Relaxed structures from a DFT study of interstitial O in a stack of amorphous Al2O3 between Mo(110) electrodes with 6.2 more O per nm²

They can include metastable forms and reference structures, such as a clean host or a free molecule. Learned potentials proposed many of the starting structures, and made any amorphous part.

A periodic cell (Al66Mo80O114), relaxed in r2SCAN:
260
Lattice="10.3305 0 0 -0.961 10.8722 0 -0.2995 -0.2662 28.168" pbc="T T T"
Mo 1.614 2.491 0.032
Mo 9.374 3.041 0.019
Mo 3.973 4.596 0.032
Mo 1.071 5.345 0.045
Mo 0.732 10.705 0.05
Mo 6.867 1.129 0.092
Mo 4.237 1.696 0.13
Mo 8.778 5.886 0.067
Mo 3.558 7.229 0.138
Mo 0.889 7.868 0.153
Mo -0.49 9.621 2.149
Mo 7.243 10.21 2.142
Mo 2.929 0.753 2.216
Mo 7.921 2.062 2.203
Mo 5.306 2.781 2.236
Mo 2.649 3.488 2.206
Mo -0.01 4.133 2.243
Mo 7.671 4.832 2.176
Mo 5.051 5.478 2.237
Mo 2.401 6.176 2.233
Mo 7.417 7.557 2.198
Mo 4.808 8.205 2.176
Mo 5.568 -0.006 2.268
Mo 0.271 1.441 2.259
Mo -0.268 6.893 2.307
Mo 2.137 8.925 2.258
Mo 9.384 0.414 4.428
Mo 3.876 4.478 4.445
Mo 6.269 6.523 4.421
Mo 0.975 7.899 4.438
Mo 6.784 1.078 4.462
Mo 4.124 1.754 4.472
Mo 1.473 2.448 4.453
Mo 9.148 3.15 4.464
Mo 6.519 3.777 4.465
Mo 1.22 5.188 4.481
Mo 8.901 5.849 4.476
Mo 3.624 7.213 4.451
Mo 8.644 8.593 4.46
Mo 6.031 9.25 4.471
Mo 3.412 9.913 4.469
Mo 0.738 10.598 4.46
Mo 5.044 5.456 6.635
Mo 7.461 7.583 6.633
Mo -0.472 9.609 6.633
Mo 2.947 0.706 6.718
Mo 0.274 1.443 6.669
Mo 7.971 2.061 6.72
Mo 5.362 2.712 6.687
Mo 2.676 3.435 6.663
Mo 0.009 4.139 6.712
Mo 7.685 4.823 6.694
Mo 2.416 6.154 6.666
Mo -0.255 6.885 6.733
Mo 4.841 8.158 6.714
Mo 2.191 8.862 6.724
Mo 5.6 -0.035 6.795
Mo 7.212 10.273 6.75
Mo 8.792 5.99 8.772
Mo 6.117 6.24 8.798
Mo 0.952 8.009 8.818
Mo 9.665 0.535 8.878
Mo 4.198 1.65 8.874
Mo 1.563 2.393 8.909
Mo 9.2 3.343 8.916
Mo 6.622 3.603 8.943
Mo 3.918 4.282 8.864
Mo 1.324 5.147 8.864
Mo 8.707 8.813 8.914
Mo 0.885 10.566 8.891
Mo 6.011 8.823 8.956
Mo 3.521 9.727 8.981
Mo 3.546 7.119 9.075
Mo 6.852 1.139 9.177
O -0.326 5.021 10.131
O 7.479 7.412 10.053
O 7.173 10.298 10.133
O 2.617 1.155 10.233
O 1.7 6.693 10.24
O 5.004 0.369 10.282
O -0.06 2.188 10.288
O 2.301 3.876 10.266
O 4.579 5.714 10.264
O 4.517 8.503 10.541
O 6.51 4.2 10.969
Al 0.22 6.537 11.394
O 7.288 1.452 11.463
Al 3.704 0.38 11.624
Al 2.737 3.242 11.83
Al 5.271 5.151 11.849
Al 7.581 7.25 11.829
Al 8.171 -0.041 11.887
Al -0.085 2.171 12.066
Al 7.292 3.074 12.071
O 0.433 8.211 12.106
O 4.007 2.066 12.183
O 8.91 6.205 12.156
O 9.879 0.446 12.252
O 5.907 6.788 12.308
O 8.009 8.916 12.318
Al 4.6 8.145 12.413
O 1.291 10.472 12.385
O 8.986 3.353 12.534
Al -0.399 9.798 12.497
O 3.662 4.602 12.637
O 3.682 9.912 12.635
O 0.877 5.492 12.7
O 3.057 7.306 12.727
Al 2.003 8.828 12.831
O 1.407 2.724 12.887
O 6.065 3.804 13.32
Al 9.557 4.888 13.37
Al 2.47 5.771 13.4
O 6.568 10.527 13.581
Al 4.685 2.646 13.707
Al 7.755 9.301 14.077
Al 4.771 10.433 14.097
O 5.06 8.567 14.167
O 5.611 1.333 14.312
O -0.831 9.608 14.293
O 8.147 5.337 14.419
O 1.726 8.633 14.545
Al 1.725 3.194 14.767
O 0.064 4.044 14.79
O 3.366 2.459 14.881
Al 6.772 4.304 14.93
O 2.242 5.067 15.021
O 7.411 7.915 15.046
O 7.985 3.015 15.419
O -0.185 6.934 15.426
Al 0.159 8.711 15.495
Al 8.408 6.57 15.602
O 3.688 10.459 15.585
O 5.888 5.82 15.652
Al 5.623 7.683 15.667
Al 2.836 8.997 15.877
Al 4.678 1.448 15.988
O 5.549 3.346 16.081
Al 0.805 5.567 16.113
O 0.964 2.297 16.226
Al 9.602 3.139 16.243
O 3.897 7.68 16.344
O 1.378 9.268 16.816
Al 7.116 2.59 16.91
O 6.343 9.074 17.016
O 9.227 9.111 17.009
O 6.167 1.093 17.088
O -0.443 4.694 17.134
Al 5.569 4.921 17.231
O 8.108 6.638 17.324
O 1.716 6.376 17.443
O 3.483 1.365 17.49
O 8.773 2.077 17.566
Al 1.741 1.705 17.683
Al 7.804 8.333 17.705
O 7.125 4.197 17.772
Al 3.569 6.671 17.777
O 3.861 4.786 17.918
Al 5.692 10.465 17.904
Al 0.229 9.548 18.046
O 5.428 6.61 18.102
Al 8.687 5.207 18.483
O 1.172 0.309 18.628
O 4.174 9.89 18.578
Al 4.16 0.467 18.868
O 1.659 2.962 18.953
Al 1.133 6.787 19.082
O 7.586 0.267 19.279
Al 8.519 1.881 19.309
Al 2.962 4.128 19.259
O 2.976 7.558 19.272
O 0.334 8.501 19.431
O -0.519 6.314 19.506
O 7.603 8.163 19.506
Al 6.282 6.829 19.616
O 9.252 3.718 19.657
O 7.439 5.59 19.855
O 2.174 10.32 19.922
O 5.11 1.293 20.021
O 2.066 5.463 20.041
Al 0.424 3.032 20.249
Al 3.407 9.075 20.16
O -0.321 1.373 20.341
O 7.169 2.634 20.275
Al 9.214 7.834 20.402
Al 1.507 -0.115 20.487
O 3.797 3.464 20.656
Al 6.537 0.379 20.8
O 4.949 6.617 20.757
Al 7.714 4.221 20.874
Al 3.179 6.517 20.977
Al 5.446 2.743 21.07
O 4.816 9.606 21.137
O -0.776 9.785 21.334
O 2.623 8.068 21.673
O 1.123 3.529 21.808
O 6.09 4.323 21.818
Al 9.573 0.482 21.907
O 2.013 0.802 21.867
O 6.986 10.554 21.929
O 6.096 1.494 22.243
Al 2.89 3.765 22.213
O 8.775 4.651 22.181
O 9.19 7.492 22.21
O 3.479 5.454 22.43
Al 5.362 5.861 22.404
Al 5.951 9.15 22.423
O 9.038 2.127 22.5
O 6.347 7.435 22.662
Al -0.3 3.61 22.963
Al 3.073 0.854 23.22
Al 7.478 1.927 23.213
O 3.698 2.566 23.233
Al 8.978 6.036 23.226
Al -0.902 9.083 23.184
Al 2.273 8.488 23.337
O -0.096 0.041 23.559
O 2.916 10.129 23.628
O 0.066 5.217 23.886
O 0.603 8.548 24.026
O 5.437 9.197 24.131
O 7.16 3.297 24.294
O 5.239 5.818 24.296
O 8.003 8.93 24.361
O 0.253 2.84 24.462
O 7.723 6.123 24.466
Al 6.687 7.663 24.544
O 7.492 0.839 24.614
O 2.648 7.274 24.575
Al 0.595 1.157 24.784
O 2.327 1.196 24.807
O 2.629 4.279 24.908
Al 4.239 10.275 24.878
Al 3.57 5.804 24.974
Al 6.553 4.79 25.06
O 4.931 1.141 25.207
Al 3.596 2.634 25.182
Al 7.64 10.481 25.229
Al 0.84 4.388 25.284
Al 6.383 2.125 25.454
Al 1.054 7.642 25.598
O 5.225 3.54 25.816
O -0.31 0.343 26.07
O 0.868 5.955 26.242
O 6.568 7.744 26.443
O 4.267 9.544 26.47
O 4.073 5.882 26.72
O -0.368 8.374 26.691
O 7.062 5.021 26.828
O 7.333 2.309 26.942
O 0.327 3.511 26.879
O 6.818 10.416 26.907
O 2.981 2.649 26.969
O 2.107 8.195 27.029
Mo 5.845 6.386 27.951
Mo 8.302 8.018 27.983
Mo 5.654 8.958 27.953
Mo 9.334 0.325 28.093
Mo 6.158 3.54 28.102
Mo 3.167 9.761 28.144
